Relaxed point defects in Li3Cu2Al5Se4S6 (C222)

Each is one defect in a periodic cell, named by the atoms that it adds and removes. Nearby atoms may have rearranged, and its site needn't be the most stable one. Unless it was free, the lattice is the bulk crystal's, which may come from another functional.

As in place of one Se atom (Al20AsCu8Li12S24Se15, charge +1), loosely relaxed in r2SCAN:
80
Lattice="0 0 11.0358 0 11.0124 5.5179 -13.2943 2.7531 0" pbc="T T T"
S -4.198 1.23 1.435
As -11.61 4.661 1.783
Al -0.441 2.62 2.638
Cu -5.409 2.742 2.763
Cu -7.844 5.495 2.761
Al -2.904 5.56 2.773
Al -10.416 2.784 2.885
Se -11.649 6.38 3.64
S -4.203 4.266 4.09
Se -1.402 6.858 4.116
S -9.182 9.478 4.09
Se -1.62 1.359 4.183
S -9.013 4.004 4.16
S -6.647 6.897 4.217
Al -5.408 5.526 5.537
Li -13.265 8.151 5.484
Al -7.912 8.245 5.519
Li -2.897 8.268 5.521
Li -10.306 11.031 5.529
Al -5.427 10.99 5.518
Al -7.831 2.724 5.583
Li -3.083 2.791 5.571
Li -10.265 5.414 5.574
S -6.691 9.637 6.83
S -6.616 4.136 6.872
Se -1.455 4.072 6.904
Se -11.879 4.159 6.924
S -4.137 6.79 6.925
S -9.162 6.991 6.936
Se -11.852 9.645 6.87
Se -1.398 9.663 6.941
S -4.169 1.242 6.988
S -9.159 12.553 6.971
Cu -5.417 8.246 8.228
Al -13.275 10.998 8.248
Cu -5.398 2.736 8.313
Al -10.479 2.76 8.271
Al -0.013 2.758 8.273
Cu -7.921 5.501 8.268
Al -2.809 5.522 8.257
Al -10.482 8.271 8.265
Al -2.911 10.942 8.285
Cu -7.92 11.044 8.273
Se -1.459 1.451 9.649
S -9.148 4.013 9.61
S -4.168 4.276 9.581
Se -11.871 6.87 9.605
Se -1.432 6.93 9.602
S -9.137 9.532 9.588
S -4.204 9.683 9.625
Se -11.847 12.33 9.623
S -6.645 6.877 9.679
S -6.626 12.373 9.748
Li -10.227 5.641 10.925
Li -0.004 0.082 11.037
Li -3.085 2.732 10.998
Al -7.903 2.764 11.045
Al -5.401 5.525 11.017
Li -0.012 5.505 11.043
Al -7.834 8.299 10.976
Li -2.937 8.254 11.048
Li -10.319 11.003 11.045
Li -0.014 10.988 11.021
Al -5.382 10.999 11.056
S -6.625 4.127 12.332
Se -1.608 4.149 12.383
S -9.005 7.015 12.408
S -6.656 9.657 12.356
S -4.204 6.815 12.459
Se -1.438 9.592 12.49
Se -11.863 9.67 12.466
S -9.137 12.496 12.483
Al -10.38 8.262 13.654
Cu -5.412 8.294 13.813
Al -13.285 11.024 13.841
Cu -7.934 10.992 13.822
Al -2.817 11.004 13.83
S -4.154 9.739 15.153
Se -11.845 12.391 15.186
S -6.677 12.374 15.255

As in place of one Se atom (Al45AsCu18Li27S54Se35, charge -1), relaxed in r2SCAN:
180
Lattice="13.2943 8.2593 0 13.2943 -8.2593 0 0 0 -16.5537" pbc="T T T"
Li 10.346 -5.498 -16.536
Al 7.895 -2.752 -16.549
Li 13.29 -2.784 -16.532
Al 18.688 -2.747 -16.546
Al 5.369 -0.015 -16.534
Li 10.321 -0.008 -16.55
Li 16.26 -0.005 -16.544
Al 21.201 0.002 -16.545
Al 7.882 2.741 -16.544
Li 13.291 2.756 -16.545
Al 18.693 2.755 -16.55
Li 16.263 5.524 -16.537
Li 13.272 8.229 -16.533
As 14.74 -6.837 -15.288
S 19.945 -1.371 -15.244
S 6.632 1.374 -15.241
S 19.949 4.121 -15.243
Se 11.836 -4.162 -15.111
S 17.473 -3.998 -15.119
S 9.118 -1.492 -15.118
S 4.173 -1.27 -15.101
Se 14.739 -1.346 -15.137
Se 11.843 1.335 -15.139
S 22.432 1.259 -15.123
S 17.458 1.497 -15.121
S 9.121 4.003 -15.122
Se 14.736 4.168 -15.137
Se 11.817 6.814 -15.125
Al 13.372 -5.587 -13.874
Al 2.733 0.079 -13.88
Cu 5.4 -2.757 -13.791
Al 10.475 -2.759 -13.797
Al 16.095 -2.784 -13.78
Cu 21.192 -2.754 -13.79
Cu 7.887 0.002 -13.791
Al 13.294 -0.008 -13.794
Cu 18.687 -0.002 -13.791
Al 23.792 0.012 -13.779
Cu 5.368 2.737 -13.779
Cu 21.202 2.748 -13.79
Al 10.475 2.754 -13.79
Al 16.106 2.759 -13.795
Al 13.305 5.529 -13.775
S 9.122 -4.008 -12.453
S 17.455 -1.499 -12.465
S 22.424 -1.26 -12.463
S 4.153 1.241 -12.456
S 9.125 1.495 -12.462
S 17.461 4.007 -12.462
Se 11.833 -6.823 -12.445
Se 14.712 -4.15 -12.435
Se 11.835 -1.326 -12.445
Se 14.741 1.337 -12.447
Se 11.847 4.161 -12.445
Se 14.757 6.836 -12.441
S 19.935 -4.131 -12.343
S 6.644 -1.378 -12.335
S 19.942 1.375 -12.339
Li 13.291 -8.255 -11.076
Li 16.25 -5.502 -11.067
Li 10.321 -5.51 -11.037
Al 18.685 -2.755 -11.039
Al 7.893 -2.748 -11.034
Li 13.28 -2.747 -11.04
Al 5.38 0.008 -11.046
Li 10.315 0.003 -11.031
Li 16.261 -0.007 -11.038
Al 21.195 -0.005 -11.038
Al 7.887 2.753 -11.037
Li 13.295 2.753 -11.038
Al 18.69 2.751 -11.035
Li 10.327 5.505 -11.039
Li 16.265 5.51 -11.042
S 19.939 -1.377 -9.727
S 6.649 1.373 -9.724
S 19.939 4.129 -9.724
Se 14.738 -6.849 -9.629
Se 11.844 -4.168 -9.617
S 17.454 -4.019 -9.61
S 9.129 -1.496 -9.596
S 4.163 -1.261 -9.599
Se 14.735 -1.341 -9.618
Se 11.849 1.337 -9.62
S 22.418 1.258 -9.599
S 17.454 1.491 -9.605
S 9.129 4.011 -9.606
Se 14.744 4.165 -9.621
Se 11.851 6.851 -9.627
Al 13.296 -5.512 -8.281
Cu 5.394 -2.751 -8.274
Al 10.474 -2.758 -8.271
Al 16.112 -2.759 -8.282
Cu 21.192 -2.754 -8.28
Al 2.816 0.002 -8.281
Cu 7.897 -0.001 -8.272
Al 13.293 -0.003 -8.271
Cu 18.687 -0.002 -8.278
Al 23.77 -0.001 -8.28
Cu 5.395 2.751 -8.279
Al 10.474 2.754 -8.28
Al 16.113 2.754 -8.275
Cu 21.19 2.753 -8.273
Al 13.295 5.51 -8.282
Se 11.846 -6.847 -6.931
Se 14.738 -4.167 -6.931
S 9.129 -4.016 -6.939
S 17.456 -1.496 -6.949
Se 11.845 -1.342 -6.922
S 22.422 -1.261 -6.95
S 4.162 1.259 -6.945
Se 14.74 1.341 -6.928
S 9.133 1.494 -6.948
S 17.458 4.013 -6.944
Se 11.846 4.168 -6.934
Se 14.738 6.846 -6.93
S 6.646 -1.378 -6.818
S 19.936 1.375 -6.823
S 6.648 4.128 -6.826
Li 13.293 -8.258 -5.511
Li 10.332 -5.505 -5.509
Li 16.257 -5.511 -5.511
Al 7.898 -2.754 -5.511
Li 13.293 -2.758 -5.508
Al 18.69 -2.754 -5.521
Al 5.389 -0.003 -5.513
Li 10.319 -0.003 -5.513
Li 16.269 0.005 -5.521
Al 21.192 0 -5.52
Al 7.896 2.748 -5.52
Li 13.283 2.745 -5.519
Al 18.69 2.754 -5.514
Li 10.319 5.502 -5.521
Li 16.256 5.503 -5.516
S 6.644 -4.129 -4.207
S 19.942 -1.377 -4.216
S 6.652 1.371 -4.214
Se 14.74 -6.852 -4.092
Se 11.853 -4.172 -4.089
S 17.462 -4.013 -4.096
S 9.133 -1.499 -4.083
S 4.158 -1.266 -4.09
Se 14.743 -1.326 -4.115
Se 11.841 1.335 -4.1
S 22.417 1.262 -4.094
S 17.462 1.492 -4.086
S 9.125 4.009 -4.09
Se 14.737 4.147 -4.115
Se 11.84 6.839 -4.113
Cu 5.393 -2.751 -2.751
Cu 21.192 -2.753 -2.758
Al 16.111 -2.748 -2.768
Cu 7.897 -0.006 -2.754
Al 13.294 -0.004 -2.756
Cu 18.695 0 -2.757
Al 23.77 0.006 -2.764
Cu 5.404 2.755 -2.765
Al 10.47 2.752 -2.754
Al 16.114 2.752 -2.755
Cu 21.193 2.755 -2.755
Al 13.297 5.502 -2.77
Al 13.305 -5.514 -2.731
Al 10.478 -2.76 -2.749
Al 2.818 -0.003 -2.739
Se 11.839 -6.858 -1.414
Se 14.759 -4.152 -1.42
S 9.132 -4.016 -1.423
S 17.458 -1.489 -1.433
Se 11.856 -1.346 -1.406
S 22.424 -1.255 -1.434
S 4.188 1.252 -1.448
Se 14.739 1.339 -1.409
S 9.126 1.492 -1.427
S 17.451 4.014 -1.422
Se 11.845 4.165 -1.417
Se 14.729 6.829 -1.421
S 6.645 -1.377 -1.301
S 19.945 1.376 -1.303
S 6.648 4.131 -1.303
Li 16.293 -5.502 -0.003
Li 10.311 5.498 0

As in place of one Se atom (Al45AsCu18Li27S54Se35, atomic moments summing to 0.5 μB), relaxed in r2SCAN:
180
Lattice="13.2943 8.2593 0 13.2943 -8.2593 0 0 0 -16.5537" pbc="T T T"
Li 10.31 -5.493 -16.53
Al 7.898 -2.75 -16.547
Li 13.271 -2.76 -16.529
Al 18.675 -2.769 -16.543
Al 5.406 -0.009 -16.533
Li 10.324 0.002 -16.543
Li 16.261 -0.002 -16.542
Al 21.187 -0.01 -16.542
Al 7.904 2.761 -16.545
Li 13.3 2.76 -16.542
Al 18.694 2.751 -16.548
Li 10.374 5.546 -16.517
Li 16.291 5.511 -16.531
S 6.656 -4.136 -15.242
S 19.93 -1.39 -15.238
S 6.651 1.389 -15.238
As 14.645 -6.914 -15.121
Se 11.813 -4.149 -15.108
S 17.421 -4.043 -15.128
S 9.114 -1.478 -15.115
S 4.195 -1.266 -15.093
Se 14.732 -1.34 -15.135
Se 11.85 1.343 -15.135
S 22.419 1.252 -15.113
S 17.461 1.492 -15.117
S 9.146 4.028 -15.126
Se 14.752 4.174 -15.134
Se 11.922 6.924 -15.122
Al 13.254 -5.501 -13.758
Cu 5.415 -2.763 -13.777
Al 16.098 -2.758 -13.788
Cu 21.195 -2.755 -13.792
Al 10.454 -2.733 -13.78
Al 2.844 0.013 -13.768
Cu 7.896 0.014 -13.78
Al 13.291 0.002 -13.785
Cu 18.688 -0.003 -13.789
Al 23.772 0.02 -13.768
Cu 5.391 2.757 -13.79
Al 10.482 2.762 -13.793
Al 16.118 2.754 -13.787
Cu 21.196 2.753 -13.783
Al 13.328 5.523 -13.778
S 9.118 -4.001 -12.45
S 17.456 -1.502 -12.468
S 22.426 -1.264 -12.463
S 9.136 1.507 -12.46
S 17.466 4.008 -12.457
Se 11.852 4.187 -12.457
Se 11.802 -6.827 -12.389
Se 14.734 -4.155 -12.434
Se 11.838 -1.325 -12.435
S 4.188 1.27 -12.435
Se 14.743 1.341 -12.442
Se 14.766 6.835 -12.414
S 6.651 -1.369 -12.328
S 19.943 1.372 -12.337
S 6.649 4.132 -12.342
Li 13.295 -8.255 -11.038
Li 10.289 -5.481 -10.996
Li 16.258 -5.502 -11.032
Al 18.689 -2.756 -11.035
Al 7.892 -2.747 -11.019
Li 13.286 -2.742 -11.027
Al 5.41 0.008 -11.015
Li 10.318 0.011 -11.023
Li 16.265 -0.005 -11.035
Al 21.192 -0.006 -11.031
Al 18.694 2.748 -11.027
Al 7.9 2.761 -11.031
Li 13.292 2.762 -11.038
Li 10.33 5.511 -11.03
Li 16.286 5.496 -11.012
S 19.938 -1.382 -9.726
S 6.662 1.385 -9.712
S 19.939 4.129 -9.717
Se 14.739 -6.844 -9.617
Se 11.847 -4.159 -9.61
S 17.459 -4.013 -9.602
S 9.132 -1.49 -9.594
S 4.171 -1.251 -9.592
Se 14.742 -1.339 -9.616
Se 11.849 1.347 -9.619
S 22.414 1.251 -9.591
S 17.456 1.49 -9.602
S 9.134 4.019 -9.602
Se 14.743 4.164 -9.616
Se 11.851 6.849 -9.618
Al 13.293 -5.506 -8.269
Cu 5.396 -2.752 -8.266
Al 16.113 -2.755 -8.272
Cu 21.191 -2.754 -8.273
Al 10.475 -2.747 -8.263
Al 2.82 0.006 -8.269
Cu 7.908 0.005 -8.265
Al 13.295 0.004 -8.274
Cu 18.686 -0.006 -8.274
Al 23.768 -0.004 -8.268
Al 16.114 2.75 -8.27
Cu 5.399 2.757 -8.271
Al 10.477 2.759 -8.272
Cu 21.19 2.753 -8.266
Al 13.297 5.508 -8.272
Se 11.844 -6.844 -6.925
Se 14.74 -4.165 -6.924
S 9.128 -4.011 -6.94
S 17.458 -1.497 -6.94
Se 11.846 -1.327 -6.923
S 22.421 -1.264 -6.941
S 4.167 1.265 -6.941
Se 14.743 1.335 -6.923
S 9.135 1.502 -6.938
S 17.459 4.01 -6.942
Se 11.848 4.171 -6.925
Se 14.743 6.847 -6.926
S 6.652 -1.373 -6.822
S 19.934 1.373 -6.823
S 6.647 4.131 -6.818
Li 10.317 -5.508 -5.513
Li 16.261 -5.506 -5.512
Al 7.896 -2.751 -5.511
Al 18.687 -2.757 -5.509
Li 13.297 -2.741 -5.52
Al 5.4 0.002 -5.517
Li 10.323 0.007 -5.506
Li 16.266 -0.002 -5.511
Al 21.181 -0.005 -5.518
Li 13.286 2.742 -5.521
Al 7.899 2.757 -5.51
Al 18.691 2.751 -5.511
Li 10.321 5.504 -5.513
Li 16.263 5.503 -5.517
Li 13.292 8.258 -5.517
S 6.648 -4.131 -4.204
S 19.938 -1.382 -4.202
S 6.65 1.377 -4.205
Se 14.738 -6.849 -4.1
Se 11.844 -4.152 -4.118
S 17.453 -4.016 -4.077
S 9.127 -1.489 -4.083
S 4.17 -1.264 -4.093
Se 14.739 -1.334 -4.098
Se 11.846 1.344 -4.092
S 22.409 1.255 -4.091
S 17.463 1.487 -4.08
S 9.13 4.015 -4.078
Se 14.742 4.146 -4.119
Se 11.846 6.844 -4.103
Al 13.281 -5.5 -2.771
Cu 5.398 -2.753 -2.752
Al 16.106 -2.752 -2.752
Al 10.472 -2.75 -2.756
Al 2.825 -0.009 -2.764
Al 23.749 -0.006 -2.766
Al 16.116 2.748 -2.754
Cu 5.399 2.751 -2.753
Cu 21.19 2.751 -2.75
Al 13.298 5.488 -2.774
Cu 21.191 -2.754 -2.747
Cu 7.902 0.005 -2.75
Al 13.292 0.002 -2.747
Cu 18.688 -0.009 -2.747
Al 10.475 2.759 -2.746
Se 11.801 -6.815 -1.44
Se 14.716 -4.16 -1.41
S 9.129 -4.01 -1.426
S 17.451 -1.5 -1.418
Se 11.844 -1.34 -1.405
S 22.427 -1.268 -1.415
S 4.181 1.24 -1.434
Se 14.742 1.341 -1.401
S 9.134 1.498 -1.419
S 17.46 4.01 -1.424
Se 11.852 4.173 -1.404
Se 14.767 6.807 -1.433
S 6.651 -1.375 -1.303
S 19.942 1.368 -1.299
S 6.643 4.129 -1.298
Li 26.573 0 -0.186
Li 16.259 -5.525 -0.082
